Relaxed structures from a DFT study of an O vacancy near the interface of SiO2 on Si0.75Ge0.25(001) strained to Si

They can include metastable forms and reference structures, such as a clean host or a free molecule. Learned potentials proposed many of the starting structures, and made any amorphous part.

A periodic cell (Ge40H12O137Si226, charge +2), relaxed in HSE06:
415
Lattice="10.8886 10.8886 0 -10.8886 10.8886 0 0.5327 0.1803 30.2467" pbc="T T T"
O -8.075 8.163 0.167
O -2.563 13.535 0.171
O -2.481 2.813 0.269
O 2.91 8.169 0.259
Si 1.334 11.552 0.552
Si -6.421 15.029 0.65
Si 1.661 17.967 0.633
Si -6.972 9.293 0.653
Si 4.089 9.265 0.729
Si -9.57 12.168 0.72
Si -3.661 12.432 0.728
Si -1.4 14.566 0.735
Si 4.348 15.02 0.679
Si -1.71 20.023 0.741
Si 1.727 7.18 0.816
Si 7.321 12.541 0.759
Si -3.342 18.224 0.774
Si -1.414 3.892 0.941
Si -3.526 7.234 0.955
Si -1.823 8.886 0.979
Si 2.845 5.37 1.879
Si 0.137 13.241 1.913
Si -2.479 16.334 1.945
Si 2.793 16.292 1.904
Si 5.693 8.126 1.995
Si -5.377 8.169 2.014
Si -8.062 10.906 1.995
Si 5.684 13.658 2.044
Si 0.106 19.096 1.974
Si -2.631 10.81 2.067
Si 2.924 10.801 2.065
Si 8.312 10.876 2.081
Si -5.178 13.647 2.066
Si 0.087 2.622 2.171
Si -2.603 5.464 2.176
Si 0.087 8.144 2.206
Si 1.486 14.799 3.211
Si 4.234 6.763 3.285
Si -6.657 12.275 3.327
Si 4.252 12.277 3.34
Si 4.158 17.641 3.328
Si 1.525 4.044 3.356
Si -9.411 9.537 3.364
Si -4.047 9.516 3.423
Si 6.911 9.546 3.415
Si -1.241 12.131 3.426
Si -3.841 15.017 3.388
Si -1.155 17.66 3.361
Si -3.943 4.084 3.499
Si -1.193 6.723 3.545
Si 1.516 9.518 3.464
Si 9.633 12.181 3.51
Si 2.907 8.118 4.728
Si -8.038 8.156 4.7
Si -7.984 13.621 4.733
Si -2.529 13.606 4.741
Si 2.875 13.613 4.702
Ge 0.164 16.202 4.691
Ge -5.32 16.3 4.744
Si -2.553 19.048 4.707
Si -2.577 2.708 4.823
Si -2.603 8.177 4.767
Ge -5.37 10.896 4.799
Ge 5.537 10.879 4.795
Ge 5.507 16.326 4.797
Ge 0.131 21.71 4.838
Ge 0.18 5.34 4.852
Ge 0.117 10.831 4.852
Ge 1.525 17.648 6.112
Ge -3.928 17.718 6.14
Si -1.224 4.007 6.224
Ge -3.957 6.82 6.186
Ge 1.562 6.79 6.19
Si -6.729 9.488 6.152
Si -1.27 9.475 6.209
Si 4.186 9.483 6.163
Ge -9.361 12.264 6.164
Ge -3.924 12.277 6.159
Ge 1.524 12.271 6.164
Ge 6.939 12.251 6.211
Si -6.667 14.946 6.163
Si -1.209 14.917 6.158
Si 4.168 14.94 6.17
Si -1.257 20.347 6.187
Si -2.577 5.407 7.539
Si 0.124 8.142 7.543
Si 5.565 8.174 7.544
Si -8.033 10.854 7.543
Si 2.854 10.851 7.536
Si -5.309 13.625 7.544
Si -2.568 16.291 7.503
Si 0.121 19.001 7.515
Si 0.136 2.689 7.59
Si 2.906 5.408 7.575
Si -5.352 8.189 7.552
Si 8.311 10.843 7.564
Si -2.585 10.875 7.562
Si 0.132 13.607 7.565
Si 5.544 13.624 7.551
Si 2.865 16.308 7.559
Si 1.529 4.042 8.908
Si -1.234 6.78 8.885
Si 4.224 6.816 8.923
Si -3.967 9.525 8.903
Si 1.49 9.497 8.891
Si 6.931 9.507 8.911
Si 9.643 12.226 8.931
Si -6.688 12.259 8.864
Si -1.245 12.255 8.921
Si 4.184 12.255 8.872
Si 1.512 14.942 8.908
Si 6.949 14.948 8.898
Si -3.92 14.957 8.892
Si -1.239 17.661 8.872
Si 4.197 17.706 8.915
Si 1.486 20.366 8.872
Si -2.589 8.15 10.224
Si -2.585 19.023 10.229
Ge 0.129 5.397 10.269
Si 2.859 8.185 10.281
Ge -5.356 10.907 10.274
Ge 0.118 10.853 10.29
Ge 5.532 10.9 10.266
Si -7.991 13.605 10.277
Si -2.583 13.627 10.3
Si 2.883 13.611 10.276
Si 8.299 13.614 10.293
Ge -5.292 16.313 10.292
Ge 0.116 16.288 10.274
Ge 5.579 16.317 10.283
Si 2.846 19.072 10.283
Ge 0.12 21.715 10.29
Si -1.285 9.47 11.635
Si -1.285 20.343 11.641
Si -1.231 4.054 11.687
Ge -3.913 6.821 11.693
Ge 1.519 6.783 11.68
Si -6.727 9.562 11.672
Si 4.167 9.564 11.675
Ge -9.349 12.234 11.672
Ge 1.535 12.248 11.682
Ge -3.996 12.304 11.711
Ge 6.889 12.294 11.706
Si -6.659 14.947 11.686
Si 4.221 14.95 11.68
Si -1.232 14.951 11.703
Ge -3.906 17.706 11.707
Ge 1.508 17.673 11.686
Si 0.149 2.705 13.026
Si 0.054 8.11 13.002
Si -5.341 8.232 12.985
Si 5.553 8.235 12.99
Si -2.655 10.817 12.979
Si 8.23 10.808 12.976
Si 0.149 13.604 13.04
Si 0.046 18.991 13.019
Si -2.55 5.42 13.082
Si 2.921 5.417 13.064
Si -8.027 10.89 13.134
Si 2.865 10.897 13.132
Si -2.549 16.31 13.103
Si 2.916 16.307 13.063
Si -5.356 13.672 13.169
Si 5.531 13.671 13.154
Si -1.278 12.179 14.24
Si 9.608 12.171 14.231
Si 1.427 9.434 14.313
Si 1.423 20.32 14.319
Si 1.552 4.04 14.386
Si 4.262 6.889 14.358
Si -4.015 9.528 14.405
Si 6.877 9.528 14.416
Si 1.554 14.937 14.396
Si 4.258 17.774 14.358
Si -1.243 6.801 14.472
Si 4.177 12.314 14.549
Si -3.914 15.024 14.502
Si 6.976 15.017 14.483
Si -1.252 17.692 14.498
Si -6.714 12.304 14.554
Si 0.012 10.761 15.576
Si 10.896 10.761 15.578
Si 2.816 8.165 15.698
Si -2.514 13.537 15.686
Si 8.377 13.535 15.673
Si 2.808 19.045 15.701
Ge 0.208 5.415 15.779
Ge -5.121 5.741 15.819
Ge 5.769 5.76 15.832
Si -2.624 8.22 15.771
Si 8.257 8.226 15.803
Ge 0.207 16.304 15.792
Si 3.007 2.965 15.933
Ge -5.307 10.916 15.892
Ge 5.586 10.932 15.887
Si 3.018 13.865 15.937
O 1.063 0.906 16.284
O 1.065 11.779 16.308
Si -0.822 3.635 16.944
Si 4.198 4.605 17.05
Si -0.815 14.52 16.952
Si 1.816 6.573 17.096
Si -6.924 9.612 17.088
Si 3.957 9.646 17.077
Si -1.482 9.759 17.059
Si 9.407 9.772 17.08
Si -3.589 12.056 17.135
Si 7.298 12.071 17.14
Si 4.202 15.502 17.07
Si 1.808 17.465 17.111
Si 0.794 2.027 17.422
O 2.303 2.633 17.436
Si 0.805 12.92 17.425
O 2.314 13.523 17.436
Ge -3.947 7.178 17.461
Ge 6.909 7.215 17.503
O 3.02 5.601 17.628
O -2.517 10.912 17.625
O 8.362 10.921 17.635
O 3.022 16.5 17.639
H -7.852 10.537 17.792
H 3.015 10.577 17.754
H -1.282 4.01 18.292
O -5.869 14.862 18.304
H -1.243 14.895 18.311
O 5.015 14.888 18.339
O 1.1 7.219 18.406
O -0.902 8.964 18.372
O -4.074 12.915 18.439
O 6.811 12.938 18.435
O 1.086 18.107 18.42
O -0.901 19.869 18.395
Si -5.524 8.569 18.59
Si 5.316 8.62 18.619
O 0.272 1.243 18.738
O 0.305 12.17 18.77
Si -0.262 7.678 19.123
Si -4.561 14.323 19.066
Si 6.308 14.319 19.107
O -3.338 15.391 19.105
Si -0.267 18.581 19.15
O -3.361 4.505 19.191
O -1.296 6.422 19.163
O -1.316 17.335 19.195
Si -2.882 6.058 19.348
O -4.914 9.868 19.419
Si -2.895 16.942 19.361
O 5.915 9.891 19.493
O 4.692 7.596 19.749
O -6.073 7.556 19.77
Si 0.027 1.254 20.325
Si 0.017 12.177 20.344
O 0.141 8.167 20.613
O 5.805 14.015 20.598
O -5.04 14.083 20.578
O 0.143 19.057 20.641
O -1.572 12.134 20.721
O 9.34 12.081 20.741
O 0.681 2.61 20.869
O -3.15 6.453 20.916
Si -5.261 10.468 20.88
O -10.167 10.8 20.92
O 0.669 10.817 20.947
O -6.233 11.749 20.884
O 0.65 13.528 20.934
Si 5.662 10.416 21.007
O -3.174 17.218 20.956
O 4.687 11.692 21.133
O -7.625 13.887 21.259
Si 4.52 7.701 21.354
Si -6.298 7.753 21.362
Si -6.159 13.275 21.401
O 3.243 13.825 21.368
O 1.602 4.981 21.53
Si 0.005 9.469 21.547
Si 4.735 13.258 21.523
O 7.078 10.86 21.62
O -3.882 10.958 21.55
O 1.623 15.89 21.608
Si 0.086 20.362 21.588
O 2.994 7.321 21.727
O -6.014 9.307 21.726
O 3.079 18.186 21.697
Si 1.774 3.373 21.756
O 4.945 9.199 21.814
O -1.579 9.741 21.784
Si -2.323 11.17 21.786
Si 1.761 14.274 21.816
O 9.417 9.762 21.938
Si 8.624 11.169 21.881
O 5.451 6.647 22.14
O -5.3 6.868 22.269
Si -3.812 6.26 22.378
Si -3.921 17.066 22.382
Si 2.264 6.097 22.481
Si 2.369 16.998 22.517
O -3.892 4.703 22.812
O -5.62 13.398 22.929
O 0.703 9.207 22.97
O 5.281 13.517 23.031
O -3.923 15.539 22.957
O 0.888 20.079 22.956
O 1.475 2.904 23.276
O -2.174 11.836 23.263
O 8.753 11.915 23.304
O 3.514 16.169 23.312
O 3.367 5.299 23.362
O 1.416 13.853 23.351
O 1.149 6.67 23.492
O -3.013 7.06 23.549
O -3.278 18.034 23.52
O 1.399 17.607 23.65
Si -4.73 14.415 23.806
Si 6.265 14.545 23.804
H 1.863 3.37 24.015
H 2.037 14.162 24.017
Si 0.676 8.076 24.106
Si 0.688 18.98 24.112
O -0.863 18.629 24.277
O 7.347 13.701 24.638
O -0.792 7.887 24.709
Si -2.892 12.095 24.659
Si 8.146 12.307 24.734
O -3.687 13.49 24.655
Si 3.953 16.075 24.846
Si -2.348 18.397 24.782
Si 3.907 5.215 24.863
O -5.69 15.145 24.878
O 5.398 15.384 24.893
Si -2.259 7.301 24.955
O -3.743 10.835 25.17
O 7.115 11.144 25.232
O 1.679 8.539 25.271
O 4.324 6.671 25.402
O 2.809 15.099 25.503
O 1.255 19.521 25.505
O 3.976 17.514 25.551
O 2.679 4.579 25.706
O 8.1 8.785 25.672
O -1.581 12.395 25.694
O 9.392 12.534 25.745
O -2.159 5.889 25.761
O -2.369 17.117 25.784
O -2.981 8.413 25.898
O -5.501 8.845 25.975
O 5.567 8.938 25.95
H -8.132 10.62 25.98
Si 6.932 9.809 26.125
Si -4.065 9.574 26.166
Si -0.763 13.62 26.197
O 0.793 13.583 26.334
H 2.676 10.598 26.358
O 0.726 3.022 26.551
Si 4.746 7.688 26.576
Si 2.222 9.228 26.607
Si -8.822 9.488 26.609
Si -6.431 7.697 26.664
O -1.5 14.882 26.696
Si 2.086 14.534 26.81
Si -0.736 2.409 26.939
Si 2.002 3.898 26.994
Si -1.944 16.421 27.143
O 3.404 8.309 27.234
O -1.596 3.735 27.344
Si -1.994 5.302 27.255
O -7.724 8.462 27.259
O 3.084 2.905 27.648
O -4.03 10.232 27.645
O 3.059 13.55 27.595
O 5.569 6.839 27.69
O 1.005 9.261 27.695
O 6.956 10.307 27.669
O -5.469 15.039 27.673
O 5.243 15.031 27.714
O 1.549 15.747 27.688
O 1.041 20.942 27.723
O -5.637 6.841 27.794
O -0.675 17.104 27.866
O 1.619 5.115 28.027
O -3.384 5.492 28.035
O -0.809 6.201 27.972
O -5.664 12.335 27.977
O -0.53 1.299 28.108
O 5.263 12.344 28.113
O -3.185 16.243 28.128
Si 4.489 13.734 28.342
Si -6.319 13.784 28.269
Si -4.784 16.349 28.348
Si 5.931 16.367 28.355
Si -4.825 11.147 28.719
Si 0.554 16.475 28.739
Si 11.013 10.852 28.783
Si 6.185 11.185 28.788
Si 0.473 5.862 28.877
Si 0.662 9.1 29.235
O 9.924 9.82 29.413
O 1.172 7.343 29.524
O 1.397 17.57 29.546
O -0.895 9.1 29.579
O -5.81 10.187 29.562
O 5.236 10.191 29.649
H 2.278 12.436 29.574
H -3.159 18.227 29.593
H -3.135 7.183 29.748
O -3.739 11.878 29.654
O 7.271 11.965 29.68
O -0.088 15.322 29.656
O -6.421 14.06 29.856
O 4.209 14.082 29.899
O -5.096 16.304 29.94
H 2.441 2.406 30.018
O 5.715 16.251 29.957
O 0.036 4.929 30.095
O 1.322 10.254 30.145
O -9.902 11.288 30.069

A periodic cell (Ge40H12O137Si226, charge +1, net moment 1 μB), relaxed in HSE06:
415
Lattice="10.8886 10.8886 0 -10.8886 10.8886 0 0.5327 0.1803 30.2467" pbc="T T T"
O -8.081 8.167 0.17
O -2.581 13.554 0.193
O -2.485 2.812 0.272
O 2.904 8.172 0.262
Si 1.325 11.56 0.541
Si -6.977 9.298 0.646
Si -6.424 15.035 0.643
Si 1.65 17.966 0.613
Si 4.083 9.27 0.726
Si -9.573 12.172 0.72
Si -3.668 12.436 0.723
Si -1.402 14.574 0.736
Si 4.336 15.014 0.657
Si -1.713 20.022 0.741
Si 1.718 7.183 0.808
Si 7.316 12.539 0.756
Si -3.346 18.224 0.774
Si -1.419 3.893 0.939
Si -3.532 7.235 0.956
Si -1.828 8.887 0.983
Si 2.84 5.375 1.874
Si 0.128 13.239 1.912
Si -2.484 16.336 1.949
Si 2.784 16.29 1.887
Si 5.689 8.129 1.992
Si -5.384 8.17 2.011
Si -8.067 10.906 1.995
Si 5.672 13.657 2.033
Si 0.103 19.093 1.97
Si -2.637 10.813 2.065
Si 2.912 10.805 2.058
Si 8.309 10.877 2.081
Si -5.186 13.649 2.064
Si 0.083 2.624 2.172
Si -2.609 5.464 2.175
Si 0.082 8.144 2.206
Si 1.481 14.798 3.203
Si 4.229 6.764 3.282
Si -6.663 12.278 3.325
Si 4.245 12.276 3.334
Si 4.148 17.636 3.317
Si 1.522 4.048 3.354
Si -9.416 9.535 3.362
Si -4.052 9.516 3.42
Si 6.906 9.547 3.414
Si -1.245 12.128 3.426
Si -3.848 15.018 3.387
Si -1.16 17.662 3.361
Si -3.952 4.081 3.492
Si -1.198 6.723 3.544
Si 1.511 9.519 3.463
Si 9.629 12.181 3.51
Si 2.903 8.119 4.725
Si -8.042 8.154 4.695
Si -7.989 13.622 4.732
Si -2.534 13.606 4.738
Si 2.87 13.614 4.697
Ge 0.16 16.201 4.686
Ge -5.326 16.301 4.742
Si -2.556 19.049 4.707
Si -2.583 2.708 4.82
Si -2.608 8.177 4.765
Ge -5.376 10.896 4.796
Ge 5.532 10.88 4.792
Ge 5.5 16.325 4.79
Ge 0.127 21.709 4.836
Ge 0.175 5.34 4.851
Ge 0.112 10.829 4.853
Si -6.733 9.486 6.148
Ge 1.521 17.646 6.109
Ge -3.933 17.717 6.139
Si -1.23 4.005 6.222
Ge -3.963 6.817 6.182
Ge 1.558 6.791 6.188
Si -1.275 9.473 6.209
Si 4.183 9.483 6.161
Ge 6.934 12.25 6.209
Ge -9.365 12.264 6.162
Ge -3.928 12.276 6.157
Ge 1.521 12.271 6.161
Si -6.672 14.946 6.163
Si -1.212 14.916 6.155
Si 4.164 14.939 6.166
Si -1.261 20.347 6.187
Si -2.582 5.405 7.537
Si 0.119 8.14 7.543
Si -5.356 8.187 7.55
Si 5.562 8.174 7.543
Si -8.036 10.852 7.54
Si 2.851 10.851 7.535
Si -5.312 13.623 7.542
Si 5.54 13.623 7.549
Si -2.571 16.29 7.501
Si 0.118 18.999 7.513
Si 0.131 2.688 7.589
Si 2.901 5.408 7.575
Si 8.307 10.843 7.564
Si -2.589 10.874 7.561
Si 0.129 13.606 7.563
Si 2.861 16.307 7.557
Si 1.525 4.04 8.907
Si -1.238 6.778 8.885
Si 4.22 6.815 8.922
Si -3.97 9.523 8.902
Si 1.486 9.496 8.89
Si 6.928 9.506 8.911
Si 9.639 12.225 8.931
Si -6.691 12.256 8.861
Si -1.248 12.253 8.92
Si 4.181 12.254 8.872
Si 1.51 14.94 8.907
Si 6.945 14.947 8.898
Si -3.922 14.955 8.89
Si -1.241 17.659 8.87
Si 4.194 17.704 8.914
Si 1.483 20.363 8.871
Si -2.593 8.148 10.225
Si -2.587 19.021 10.228
Ge 0.125 5.394 10.269
Si 2.855 8.184 10.281
Ge -5.359 10.904 10.274
Ge 0.115 10.851 10.289
Ge 5.53 10.899 10.266
Si -7.993 13.603 10.275
Si -2.585 13.626 10.299
Si 2.881 13.61 10.276
Si 8.296 13.613 10.294
Ge -5.295 16.311 10.29
Ge 0.114 16.286 10.273
Ge 5.576 16.315 10.284
Si 2.844 19.069 10.283
Ge 0.118 21.712 10.288
Si -1.288 9.468 11.635
Si -1.285 20.34 11.641
Si -1.235 4.052 11.688
Ge -3.916 6.819 11.695
Ge 1.516 6.781 11.68
Si -6.728 9.558 11.673
Si 4.165 9.562 11.675
Ge -9.349 12.231 11.67
Ge 1.532 12.246 11.682
Ge -4 12.302 11.709
Ge 6.886 12.292 11.709
Si -6.661 14.945 11.684
Si -1.234 14.948 11.703
Si 4.219 14.947 11.683
Ge -3.908 17.702 11.706
Ge 1.507 17.668 11.687
Si 0.15 2.704 13.024
Si 0.051 8.107 13.004
Si -5.344 8.227 12.99
Si 5.551 8.231 12.989
Si -2.659 10.815 12.978
Si 8.23 10.804 12.976
Si 0.148 13.602 13.042
Si 0.045 18.988 13.021
Si -2.552 5.418 13.084
Si 2.92 5.416 13.064
Si -8.027 10.886 13.134
Si 2.862 10.895 13.132
Si -2.551 16.307 13.103
Si 2.915 16.303 13.067
Si -5.357 13.671 13.168
Si 5.528 13.669 13.158
Si -1.283 12.177 14.237
Si 9.613 12.166 14.227
Si 1.425 9.432 14.313
Si 1.426 20.313 14.321
Si 1.551 4.039 14.386
Si 4.261 6.886 14.359
Si -4.017 9.526 14.407
Si 6.878 9.52 14.414
Si 1.556 14.931 14.403
Si 4.259 17.767 14.365
Si -1.246 6.799 14.474
Si -3.917 15.022 14.503
Si 6.974 15.015 14.487
Si -1.252 17.687 14.499
Si -6.715 12.301 14.553
Si 4.174 12.31 14.553
Si 0.009 10.761 15.572
Si 10.898 10.755 15.576
Si 2.815 8.162 15.699
Si -2.515 13.536 15.686
Si 8.382 13.531 15.666
Si 2.81 19.04 15.708
Ge 0.208 5.413 15.781
Ge -5.122 5.736 15.832
Ge 5.769 5.76 15.836
Si -2.627 8.219 15.774
Si 8.255 8.217 15.804
Ge 0.208 16.3 15.795
Si 3.007 2.964 15.933
Ge -5.31 10.915 15.892
Ge 5.585 10.924 15.883
Si 3.015 13.857 15.951
O 1.064 0.898 16.285
O 1.061 11.787 16.294
Si -0.818 3.628 16.942
Si -0.817 14.518 16.955
Si 4.198 4.603 17.053
Si 1.815 6.573 17.099
Si -6.923 9.612 17.093
Si 3.959 9.64 17.08
Si -1.482 9.761 17.058
Si 9.409 9.762 17.077
Si -3.593 12.056 17.136
Si 7.303 12.063 17.125
Si 4.203 15.492 17.086
Si 1.808 17.459 17.119
Si 0.796 2.02 17.423
O 2.304 2.628 17.433
Si 0.795 12.91 17.43
O 2.306 13.513 17.446
Ge -3.948 7.183 17.472
Ge 6.912 7.208 17.513
O 3.018 5.598 17.627
O -2.522 10.91 17.62
O 8.365 10.914 17.625
O 3.021 16.493 17.645
H 3.016 10.576 17.748
H -7.856 10.54 17.786
H -1.274 4.004 18.291
O -5.869 14.86 18.304
H -1.252 14.898 18.31
O 1.101 7.221 18.408
O -0.9 8.963 18.364
O -4.077 12.916 18.436
O 6.816 12.936 18.412
O 5.02 14.883 18.355
O 1.082 18.099 18.425
O -0.9 19.861 18.39
Si -5.524 8.578 18.603
Si 5.319 8.616 18.625
O 0.275 1.239 18.74
O 0.272 12.141 18.752
Si -0.26 7.685 19.129
Si -4.565 14.319 19.075
Si 6.329 14.314 19.1
O -3.341 15.387 19.109
O -3.343 4.503 19.157
O -1.292 6.427 19.163
O -1.32 17.334 19.204
Si -0.269 18.577 19.158
Si -2.875 6.055 19.353
O -4.91 9.874 19.424
Si -2.897 16.935 19.382
O 5.919 9.89 19.489
O -6.078 7.562 19.774
O 4.699 7.592 19.754
Si 0.023 1.254 20.329
Si 0.032 12.185 20.343
O 0.138 8.181 20.613
O 5.874 13.996 20.6
O -5.048 14.076 20.581
O 0.142 19.063 20.642
O 9.333 12.083 20.733
O -1.545 12.163 20.758
O 0.671 2.616 20.867
O -3.143 6.415 20.926
Si -5.238 10.474 20.895
O -10.173 10.803 20.928
O 0.687 10.822 20.938
O -6.229 11.741 20.896
O 0.717 13.54 20.853
Si 5.656 10.423 21.001
O -3.177 17.208 20.971
O 4.683 11.702 21.105
O -7.634 13.874 21.241
O 3.297 13.89 21.264
Si 4.524 7.703 21.362
Si -6.293 7.753 21.371
Si -6.165 13.27 21.413
O 1.607 4.982 21.521
O -3.858 10.978 21.538
Si 4.754 13.269 21.496
Si 0.012 9.486 21.552
O 7.07 10.869 21.617
O 1.633 15.896 21.611
Si 0.077 20.363 21.597
Si 1.774 3.374 21.75
O 2.997 7.32 21.723
O -5.982 9.302 21.736
O 3.083 18.195 21.708
O 4.936 9.208 21.807
O -1.566 9.765 21.794
Si -2.305 11.203 21.831
Si 1.81 14.276 21.773
O 9.405 9.764 21.927
Si 8.617 11.173 21.878
O 5.458 6.659 22.151
O -5.297 6.851 22.258
Si -3.814 6.239 22.39
Si -3.922 17.05 22.405
Si 2.263 6.098 22.479
Si 2.373 17.001 22.528
O -3.9 4.687 22.84
O -5.65 13.407 22.94
O 0.72 9.207 22.965
O 5.268 13.509 23.016
O -3.946 15.521 22.955
O 0.87 20.082 22.967
O 1.475 2.908 23.269
O -2.171 11.848 23.299
O 8.755 11.922 23.297
O 1.511 13.754 23.267
O 3.519 16.178 23.32
O 3.362 5.3 23.361
O 1.14 6.67 23.479
O -3.274 18.007 23.545
O -3.017 7.05 23.551
O 1.396 17.616 23.649
Si -4.729 14.394 23.829
Si 6.24 14.525 23.819
H 1.878 3.366 24.007
H 1.972 14.144 24.015
Si 0.671 8.077 24.099
Si 0.676 18.976 24.123
O -0.873 18.635 24.294
O 7.315 13.664 24.649
O -0.799 7.889 24.693
Si -2.839 12.111 24.736
Si 8.146 12.289 24.735
O -3.715 13.468 24.673
Si -2.34 18.33 24.823
Si 3.905 5.216 24.864
O -5.698 15.147 24.885
O 5.366 15.35 24.907
Si 3.919 16.049 24.867
Si -2.265 7.305 24.957
O -3.76 10.829 25.149
O 7.156 11.093 25.229
O 1.671 8.522 25.272
O 4.308 6.676 25.404
O 2.763 15.095 25.497
O 1.255 19.529 25.508
O 3.976 17.496 25.564
O 2.669 4.584 25.703
O 8.087 8.711 25.725
O 9.395 12.54 25.738
O -2.154 5.89 25.761
O -1.622 12.343 25.787
O -2.337 17.033 25.78
O -2.989 8.406 25.901
O -5.503 8.836 25.964
O 5.555 8.938 25.954
H -8.129 10.622 25.99
Si -4.07 9.586 26.146
Si 6.942 9.771 26.137
H 2.651 10.608 26.342
O 0.741 13.6 26.335
O 0.728 3.02 26.555
Si 4.73 7.691 26.58
Si 2.208 9.237 26.597
Si -8.816 9.485 26.614
Si -6.428 7.691 26.66
Si -0.816 13.332 26.789
Si 2.013 14.487 26.791
O -1.543 14.778 26.807
Si -0.737 2.41 26.937
Si 2.004 3.9 26.994
Si -1.922 16.302 27.143
O 3.39 8.324 27.233
O -1.594 3.737 27.345
Si -1.994 5.305 27.255
O -7.719 8.46 27.261
O 3.089 2.911 27.647
O -4.046 10.221 27.641
O 3.067 13.538 27.555
O 5.535 6.847 27.705
O 0.992 9.258 27.689
O 6.954 10.298 27.675
O -5.465 15.05 27.681
O 5.257 15.03 27.709
O 1.608 15.724 27.736
O 1.048 20.942 27.731
O -5.63 6.845 27.799
O -0.666 17.06 27.853
O 1.619 5.112 28.032
O -3.379 5.496 28.042
O -0.808 6.202 27.975
O -5.664 12.341 27.979
O -0.534 1.297 28.105
O 5.272 12.35 28.109
O -3.187 16.298 28.143
Si 4.473 13.736 28.311
Si -6.311 13.792 28.265
Si -4.775 16.365 28.349
Si 5.932 16.367 28.35
Si -4.826 11.147 28.71
Si 0.568 16.46 28.721
Si 11.012 10.852 28.781
Si 6.181 11.188 28.782
Si 0.474 5.862 28.878
Si 0.651 9.112 29.226
O 9.923 9.824 29.417
O 1.17 7.343 29.528
O 1.385 17.589 29.532
O -0.901 9.093 29.586
O -5.818 10.197 29.563
H 2.273 12.444 29.566
H -3.159 18.231 29.594
H -3.136 7.182 29.749
O 5.23 10.198 29.652
O -3.748 11.871 29.662
O 7.274 11.956 29.682
O -0.059 15.345 29.701
O -6.425 14.062 29.856
O 4.201 14.081 29.878
O -5.103 16.315 29.945
H 2.442 2.412 30.023
O 5.715 16.25 29.956
O 0.034 4.932 30.099
O 1.313 10.256 30.147
O -9.909 11.296 30.071
